Relaxed structures: P6/mmm VB2(10-11) on Pm-3m SrTl(110)

4 cells of VB2(10-11) on 2 of SrTl(110), with [1-210] along [1-10]; the film is strained by +1.7% and −4.5% in the plane and +0.7% along its normal. The learned potential PET-MAD placed the film on the substrate, for up to three pairs of terminations. DFT then relaxed up to 6 Å on each side of the interface, with the rest of the substrate held and the rest of the film rigid, and the same atoms of each slab alone.

The interface (48 B, 10 Sr, 10 Tl and 24 V atoms), relaxed in r2SCAN+rVV10:
92
Lattice="0 5.7036 0 -8.0661 0 0 0 0 38.4" pbc="T T F"
Sr -4.035 0.01 7.044
Sr -0.002 0.01 7.044
Tl -6.052 2.868 7.255
Tl -2.019 2.868 7.255
Tl -6.047 0.003 9.865
Tl -2.014 0.003 9.865
Sr -4.035 2.852 10.038
Sr -0.002 2.852 10.038
Sr -4.033 0 12.841
Sr 0 0 12.841
Tl -6.05 2.852 12.841
Tl -2.017 2.852 12.841
Tl -6.032 0.011 15.626
Tl -2.012 5.702 15.616
Sr -8.048 2.835 15.722
Sr -4.009 2.878 15.738
Sr -4.024 0.146 18.52
Sr -8.062 5.568 18.508
Tl -6.147 2.721 18.585
Tl -2.018 2.971 18.594
B -4.792 2.12 20.844
B -0.751 3.541 20.841
B -0.799 0.7 20.972
B -4.833 4.96 20.968
V -6.442 0.71 21.338
V -2.431 2.101 21.323
V -6.464 3.56 21.329
V -2.41 4.95 21.334
B -4.154 0.69 21.39
B -0.127 2.124 21.426
B -4.16 3.536 21.42
B -0.12 4.971 21.394
B -3.097 0.688 22.847
B -7.13 4.972 22.85
B -7.125 2.124 22.853
B -3.092 3.535 22.851
V -0.771 0.693 23.216
V -4.8 2.118 23.212
V -0.768 3.542 23.212
V -4.804 4.967 23.217
B -6.531 0.695 23.522
B -2.498 2.113 23.523
B -6.531 3.547 23.525
B -2.498 4.965 23.52
B -5.408 0.693 24.832
B -1.375 2.118 24.833
B -5.407 3.542 24.833
B -1.375 4.967 24.832
V -3.1 0.69 25.184
V -7.137 2.115 25.179
V -3.104 3.544 25.177
V -7.133 4.97 25.184
B -0.799 0.691 25.504
B -4.832 2.117 25.504
B -0.799 3.543 25.504
B -4.832 4.969 25.504
B -7.734 0.691 26.809
B -3.701 2.117 26.809
B -7.734 3.543 26.809
B -3.701 4.968 26.809
V -5.427 0.69 27.142
V -1.394 2.116 27.142
V -5.427 3.542 27.142
V -1.394 4.968 27.142
B -3.127 0.691 27.471
B -7.16 2.117 27.471
B -3.127 3.543 27.471
B -7.16 4.968 27.471
B -2.004 0.69 28.778
B -6.037 2.116 28.778
B -2.004 3.542 28.778
B -6.037 4.968 28.778
V -7.763 0.69 29.079
V -3.73 2.116 29.079
V -7.763 3.542 29.079
V -3.73 4.968 29.079
B -5.441 0.69 29.45
B -1.408 2.116 29.45
B -5.441 3.542 29.45
B -1.408 4.968 29.45
B -4.388 0.69 30.928
B -0.354 2.115 30.928
B -4.388 3.541 30.928
B -0.354 4.967 30.928
V -2.107 0.69 30.955
V -6.14 2.115 30.955
V -2.107 3.541 30.955
V -6.14 4.967 30.955
B -7.749 0.69 31.405
B -3.716 2.115 31.405
B -7.749 3.541 31.405
B -3.716 4.967 31.405

The strained slab of P6/mmm VB2(10-11) alone (48 B and 24 V atoms), relaxed in r2SCAN+rVV10:
72
Lattice="0 5.7036 0 -8.0661 0 0 0 0 24" pbc="T T F"
B -0.772 0.688 6.757
B -4.805 2.114 6.757
B -0.772 3.54 6.757
B -4.805 4.965 6.757
V -6.42 0.688 7.188
B -4.126 0.688 7.19
V -2.387 2.114 7.188
B -0.093 2.114 7.19
V -6.42 3.539 7.188
B -4.126 3.539 7.19
V -2.387 4.965 7.188
B -0.093 4.965 7.19
B -3.089 0.688 8.685
B -7.122 2.114 8.685
B -3.089 3.539 8.685
B -7.122 4.965 8.685
V -0.759 0.688 9.051
V -4.793 2.114 9.051
V -0.759 3.539 9.051
V -4.793 4.965 9.051
B -6.526 0.688 9.37
B -2.493 2.114 9.37
B -6.526 3.539 9.37
B -2.493 4.965 9.37
B -5.399 0.688 10.671
B -1.366 2.114 10.671
B -5.399 3.539 10.671
B -1.366 4.965 10.671
V -3.088 0.688 11.021
V -7.121 2.114 11.021
V -3.088 3.539 11.021
V -7.121 4.965 11.021
B -0.79 0.688 11.344
B -4.823 2.114 11.344
B -0.79 3.539 11.344
B -4.823 4.965 11.344
B -7.725 0.688 12.649
B -3.692 2.114 12.649
B -7.725 3.539 12.649
B -3.692 4.965 12.649
V -5.418 0.687 12.983
V -1.384 2.113 12.983
V -5.418 3.539 12.983
V -1.384 4.965 12.983
B -3.117 0.688 13.311
B -7.15 2.114 13.311
B -3.117 3.539 13.311
B -7.15 4.965 13.311
B -1.994 0.687 14.618
B -6.027 2.113 14.618
B -1.994 3.538 14.618
B -6.027 4.964 14.618
V -7.754 0.687 14.919
V -3.721 2.113 14.919
V -7.754 3.539 14.919
V -3.721 4.965 14.919
B -5.432 0.687 15.29
B -1.399 2.113 15.29
B -5.432 3.539 15.29
B -1.399 4.965 15.29
B -4.378 0.686 16.769
V -2.098 0.686 16.795
V -6.131 2.112 16.795
B -0.345 2.112 16.769
B -4.378 3.538 16.769
V -2.098 3.538 16.795
V -6.131 4.964 16.795
B -0.345 4.964 16.769
B -7.74 0.686 17.245
B -3.707 2.112 17.245
B -7.74 3.538 17.245
B -3.707 4.964 17.245
